Relaxed structures from a DFT study of CH2C adsorbed on Al-terminated Al3Ti(110)

They can include metastable forms and reference structures, such as a clean host or a free molecule. Learned potentials proposed many of the starting structures, and made any amorphous part.

A slab (Al66C2H2Ti18), relaxed in rev-vdW-DF2 with the first 48 atoms held:
88
Lattice="10.842 0 0 -2.7105 12.9145 0 0 0 25" pbc="T T F"
Al 1.355 2.152 6
Al 4.066 2.152 6
Al 6.776 2.152 6
Al 9.487 2.152 6
Al -1.355 6.457 6
Al 1.355 6.457 6
Al 4.066 6.457 6
Al 6.776 6.457 6
Al -1.355 10.762 6
Al 1.355 10.762 6
Al 4.066 10.762 6
Al 6.776 10.762 6
Al 0 0 7.355
Ti 2.711 0 7.355
Al 5.421 0 7.355
Ti 8.132 0 7.355
Ti 0 4.305 7.355
Al 2.71 4.305 7.355
Ti 5.421 4.305 7.355
Al 8.132 4.305 7.355
Al 0 8.61 7.355
Ti 2.711 8.61 7.355
Al 5.421 8.61 7.355
Ti 8.131 8.61 7.355
Al 1.355 2.152 8.71
Al 4.066 2.152 8.71
Al 6.776 2.152 8.71
Al 9.487 2.152 8.71
Al -1.355 6.457 8.71
Al 1.355 6.457 8.71
Al 4.066 6.457 8.71
Al 6.776 6.457 8.71
Al -1.355 10.762 8.71
Al 1.355 10.762 8.71
Al 4.066 10.762 8.71
Al 6.776 10.762 8.71
Ti 0 0 10.066
Al 2.711 0 10.066
Ti 5.421 0 10.066
Al 8.132 0 10.066
Al 0 4.305 10.066
Ti 2.71 4.305 10.066
Al 5.421 4.305 10.066
Ti 8.132 4.305 10.066
Ti 0 8.61 10.066
Al 2.711 8.61 10.066
Ti 5.421 8.61 10.066
Al 8.131 8.61 10.066
Al 1.362 2.148 11.442
Al 4.06 2.147 11.44
Al 6.777 2.153 11.396
Al 9.486 2.153 11.396
Al -1.355 6.458 11.406
Al 1.355 6.456 11.407
Al 4.065 6.454 11.408
Al 6.777 6.456 11.407
Al -1.347 10.751 11.388
Al 1.347 10.751 11.389
Al 4.058 10.77 11.413
Al 6.784 10.77 11.414
Ti -0.003 4.296 12.781
Ti 5.423 4.295 12.78
Ti 2.712 8.602 12.792
Ti 8.129 8.604 12.787
Ti 5.422 12.909 12.764
Ti 2.711 0.024 12.929
Al 2.71 4.317 12.91
Al 2.745 12.893 12.882
Al 8.098 12.892 12.882
Al 8.132 4.304 12.958
Al -0.001 8.608 12.982
Al 5.42 8.587 12.981
Al 6.816 2.127 14.048
Al 9.448 2.126 14.047
Al -1.377 10.761 14.014
Al 1.376 10.763 14.015
Al -1.354 6.449 14.06
Al 1.352 6.449 14.063
Al 4.065 6.446 14.065
Al 6.778 6.446 14.064
Al 4.073 10.744 14.068
Al 6.768 10.743 14.069
Al 1.237 2.302 14.163
Al 4.184 2.306 14.163
C 2.711 1.177 14.797
C 0.007 12.867 15.484
H -0.904 12.496 15.977
H 0.924 12.503 15.972

A slab (Al66C2H2Ti18), relaxed in rev-vdW-DF2 with the first 48 atoms held:
88
Lattice="10.842 0 0 -2.7105 12.9145 0 0 0 25" pbc="T T F"
Al 1.355 2.152 6
Al 4.066 2.152 6
Al 6.776 2.152 6
Al 9.487 2.152 6
Al -1.355 6.457 6
Al 1.355 6.457 6
Al 4.066 6.457 6
Al 6.776 6.457 6
Al -1.355 10.762 6
Al 1.355 10.762 6
Al 4.066 10.762 6
Al 6.776 10.762 6
Al 0 0 7.355
Ti 2.711 0 7.355
Al 5.421 0 7.355
Ti 8.132 0 7.355
Ti 0 4.305 7.355
Al 2.71 4.305 7.355
Ti 5.421 4.305 7.355
Al 8.132 4.305 7.355
Al 0 8.61 7.355
Ti 2.711 8.61 7.355
Al 5.421 8.61 7.355
Ti 8.131 8.61 7.355
Al 1.355 2.152 8.71
Al 4.066 2.152 8.71
Al 6.776 2.152 8.71
Al 9.487 2.152 8.71
Al -1.355 6.457 8.71
Al 1.355 6.457 8.71
Al 4.066 6.457 8.71
Al 6.776 6.457 8.71
Al -1.355 10.762 8.71
Al 1.355 10.762 8.71
Al 4.066 10.762 8.71
Al 6.776 10.762 8.71
Ti 0 0 10.066
Al 2.711 0 10.066
Ti 5.421 0 10.066
Al 8.132 0 10.066
Al 0 4.305 10.066
Ti 2.71 4.305 10.066
Al 5.421 4.305 10.066
Ti 8.132 4.305 10.066
Ti 0 8.61 10.066
Al 2.711 8.61 10.066
Ti 5.421 8.61 10.066
Al 8.131 8.61 10.066
Al 1.347 2.145 11.412
Al 4.066 2.149 11.438
Al 6.774 2.153 11.389
Al 9.478 2.154 11.396
Al -1.352 6.462 11.407
Al 1.356 6.458 11.408
Al 4.066 6.451 11.41
Al 6.779 6.457 11.408
Al 1.359 10.749 11.399
Al -1.356 10.758 11.408
Al 4.059 10.77 11.411
Al 6.779 10.765 11.412
Ti 0 4.299 12.779
Ti 5.437 4.309 12.773
Ti 2.717 8.6 12.785
Ti 8.136 8.611 12.787
Ti 5.424 12.904 12.767
Ti 2.708 0.062 12.915
Al 2.722 4.303 12.933
Al 2.731 12.907 12.905
Al 8.1 12.885 12.899
Al 8.14 4.313 12.961
Al 0.003 8.607 12.967
Al 5.427 8.593 12.971
Al 6.836 2.131 14.032
Al 9.454 2.126 14.048
Al 1.233 2.259 14.088
Al 4.078 6.449 14.068
Al 6.782 6.447 14.064
Al -1.353 6.457 14.064
Al 1.356 6.458 14.063
Al 1.374 10.744 14.051
Al 4.068 10.742 14.066
Al 6.779 10.746 14.07
Al -1.357 10.759 14.063
Al 4.221 2.283 14.18
C 2.685 1.026 14.743
C 3.377 1.327 15.938
H 4.118 0.611 16.329
H 3.017 2.049 16.681

A slab (Al66C2H2Ti18), relaxed in rev-vdW-DF2 with the first 48 atoms held:
88
Lattice="10.842 0 0 -2.7105 12.9145 0 0 0 25" pbc="T T F"
Al 1.355 2.152 6
Al 4.066 2.152 6
Al 6.776 2.152 6
Al 9.487 2.152 6
Al -1.355 6.457 6
Al 1.355 6.457 6
Al 4.066 6.457 6
Al 6.776 6.457 6
Al -1.355 10.762 6
Al 1.355 10.762 6
Al 4.066 10.762 6
Al 6.776 10.762 6
Al 0 0 7.355
Ti 2.711 0 7.355
Al 5.421 0 7.355
Ti 8.132 0 7.355
Ti 0 4.305 7.355
Al 2.71 4.305 7.355
Ti 5.421 4.305 7.355
Al 8.132 4.305 7.355
Al 0 8.61 7.355
Ti 2.711 8.61 7.355
Al 5.421 8.61 7.355
Ti 8.131 8.61 7.355
Al 1.355 2.152 8.71
Al 4.066 2.152 8.71
Al 6.776 2.152 8.71
Al 9.487 2.152 8.71
Al -1.355 6.457 8.71
Al 1.355 6.457 8.71
Al 4.066 6.457 8.71
Al 6.776 6.457 8.71
Al -1.355 10.762 8.71
Al 1.355 10.762 8.71
Al 4.066 10.762 8.71
Al 6.776 10.762 8.71
Ti 0 0 10.066
Al 2.711 0 10.066
Ti 5.421 0 10.066
Al 8.132 0 10.066
Al 0 4.305 10.066
Ti 2.71 4.305 10.066
Al 5.421 4.305 10.066
Ti 8.132 4.305 10.066
Ti 0 8.61 10.066
Al 2.711 8.61 10.066
Ti 5.421 8.61 10.066
Al 8.131 8.61 10.066
Al 1.359 2.146 11.403
Al 4.067 2.148 11.412
Al 6.77 2.169 11.39
Al 9.476 2.177 11.395
Al 1.36 6.444 11.411
Al -1.346 6.464 11.41
Al 4.07 6.457 11.407
Al 6.789 6.459 11.409
Al 6.775 10.747 11.433
Al -1.345 10.76 11.37
Al 1.357 10.76 11.411
Al 4.061 10.759 11.39
Ti 8.186 0.017 12.801
Ti -0.004 4.268 12.806
Ti 5.414 4.325 12.775
Ti 2.709 8.588 12.767
Ti 8.145 8.639 12.787
Al -2.614 12.873 12.823
Ti 0.033 12.906 12.773
Al 2.707 4.31 12.963
Al 8.118 4.328 12.976
Al 0.011 8.573 12.954
Al 5.415 8.597 12.972
Al 2.724 12.911 12.982
Al 6.731 2.224 14.032
Al -1.285 10.718 14.012
Al 4.044 10.706 14.031
Al 1.38 2.148 14.056
Al 4.064 2.148 14.06
Al 9.468 2.139 14.092
Al 1.346 6.447 14.069
Al 4.059 6.455 14.063
Al 6.78 6.485 14.07
Al 9.479 6.455 14.07
Al 1.378 10.753 14.058
Al 6.764 10.718 14.311
C 6.73 12.886 14.336
C 7.084 12.303 15.633
H 8.094 12.444 16.046
H 6.303 12.352 16.405
